Relaxed crystal structures

Ca6Pt2N (P21/c), relaxed in r2SCAN:
{"group": "P2_1/c", "cell": {"a": 6.589, "b": 7.535, "c": 11.341, "beta": 124.73}, "sites": [["Ca", "4e", 0.1256, 0.0355, 0.2409], ["Ca", "4e", 0.2073, 0.708, 0.0575], ["Ca", "4e", 0.3611, 0.1537, 0.0572], ["Pt", "4e", 0.285, 0.1056, 0.7479], ["N", "2a", 0, 0, 0]]}

Ca6Pt2N (C2/m), relaxed in r2SCAN:
{"group": "C2/m", "cell": {"a": 12.542, "b": 3.863, "c": 9.47, "beta": 87.78}, "sites": [["Ca", "4i", 0.125, 0, 0.0579], ["Ca", "4i", 0.1461, 0, 0.4404], ["Ca", "4i", 0.4232, 0, 0.2292], ["Pt", "4i", 0.752, 0, 0.2579], ["N", "2b", 0, 0.5, 0]]}

Sm2CuS (Cmcm), relaxed in r2SCAN:
{"group": "Cmcm", "cell": {"a": 3.949, "b": 23.158, "c": 4.023}, "sites": [["Sm", "4c", 0, 0.0698, 0.25], ["Sm", "4c", 0, 0.3126, 0.25], ["Cu", "4c", 0, 0.4647, 0.25], ["S", "4c", 0, 0.1918, 0.25]]}
